Relaxed crystal structures

FeNbCl8 (Cmcm), relaxed in r2SCAN+U+rVV10:
{"group": "Cmcm", "cell": {"a": 7.65, "b": 17.171, "c": 8.126}, "sites": [["Fe", "4c", 0, 0.1851, 0.25], ["Nb", "4c", 0, 0.3918, 0.25], ["Cl", "8f", 0, 0.1161, 0.0289], ["Cl", "8f", 0, 0.3699, 0.5306], ["Cl", "8g", 0.2213, 0.2742, 0.25], ["Cl", "8g", 0.2256, 0.4754, 0.25]]}

KFeCl4 (P1), relaxed in r2SCAN+U+rVV10:
{"group": "P1", "cell": {"a": 8.908, "b": 9.075, "c": 9.144, "alpha": 104.15, "beta": 92.22, "gamma": 109.87}, "sites": [["K", "1a", 0, 0, 0], ["K", "1a", 0.003, 0.5241, 0.4867], ["K", "1a", 0.5332, 0.6097, 0.1793], ["K", "1a", 0.543, 0.0835, 0.7036], ["Fe", "1a", 0.0074, 0.0626, 0.5638], ["Fe", "1a", 0.0098, 0.5659, 0.045], ["Fe", "1a", 0.5311, 0.6305, 0.7392], ["Fe", "1a", 0.5357, 0.1539, 0.2324], ["Cl", "1a", 0.1369, 0.2164, 0.4239], ["Cl", "1a", 0.1388, 0.6638, 0.8705], ["Cl", "1a", 0.151, 0.4554, 0.1602], ["Cl", "1a", 0.1508, 0.9303, 0.6391], ["Cl", "1a", 0.3835, 0.1393, 0.027], ["Cl", "1a", 0.3951, 0.6788, 0.5592], ["Cl", "1a", 0.3999, 0.399, 0.788], ["Cl", "1a", 0.4126, 0.9529, 0.3294], ["Cl", "1a", 0.5707, 0.8337, 0.949], ["Cl", "1a", 0.5731, 0.3929, 0.3955], ["Cl", "1a", 0.7507, 0.4176, 0.9773], ["Cl", "1a", 0.7585, 0.9067, 0.4603], ["Cl", "1a", 0.7865, 0.6694, 0.7143], ["Cl", "1a", 0.7881, 0.1739, 0.2148], ["Cl", "1a", 0.9557, 0.2106, 0.7753], ["Cl", "1a", 0.9898, 0.7726, 0.222]]}

Rb3Fe2Cl9 (P-3m1), relaxed in r2SCAN+U+rVV10:
{"group": "P-3m1", "cell": {"a": 6.924, "c": 8.571}, "sites": [["Rb", "1a", 0, 0, 0], ["Rb", "2d", "1/3", "2/3", 0.659], ["Fe", "2d", "1/3", "2/3", 0.1838], ["Cl", "3e", 0.5, 0, 0], ["Cl", "6i", 0.1707, 0.8293, 0.322]]}

FeCl3 (Pnnm), relaxed in r2SCAN+U+rVV10:
{"group": "Pnnm", "cell": {"a": 5.899, "b": 5.606, "c": 10.391}, "sites": [["Fe", "4e", 0, 0, 0.1721], ["Cl", "4g", 0.1639, 0.224, 0], ["Cl", "8h", 0.1726, 0.2387, 0.3313]]}

FeBrCl2 (Pnnm), relaxed in r2SCAN+U+rVV10:
{"group": "Pnnm", "cell": {"a": 5.933, "b": 5.697, "c": 10.836}, "sites": [["Fe", "4e", 0, 0, 0.1752], ["Br", "4g", 0.1787, 0.2291, 0], ["Cl", "8h", 0.1784, 0.2357, 0.327]]}

Rb3Fe4Cl12 (R-3), relaxed in r2SCAN+U+rVV10:
{"group": "R-3", "cell": {"a": 13.883, "c": 8.519}, "sites": [["Rb", "9e", 0.5, 0, 0], ["Fe", "3b", 0, 0, 0.5], ["Fe", "9d", 0.5, 0, 0.5], ["Cl", "18f", 0.1628, 0.0809, 0.3396], ["Cl", "18f", 0.0047, 0.7501, -0.0054]]}

Rb3Fe4Cl12 (R-3), relaxed in r2SCAN+U:
{"group": "R-3", "cell": {"a": 13.98, "c": 8.586}, "sites": [["Rb", "9e", 0.5, 0, 0], ["Fe", "3b", 0, 0, 0.5], ["Fe", "9d", 0.5, 0, 0.5], ["Cl", "18f", 0.1625, 0.0806, 0.3404], ["Cl", "18f", 0.0057, 0.7503, -0.0066]]}
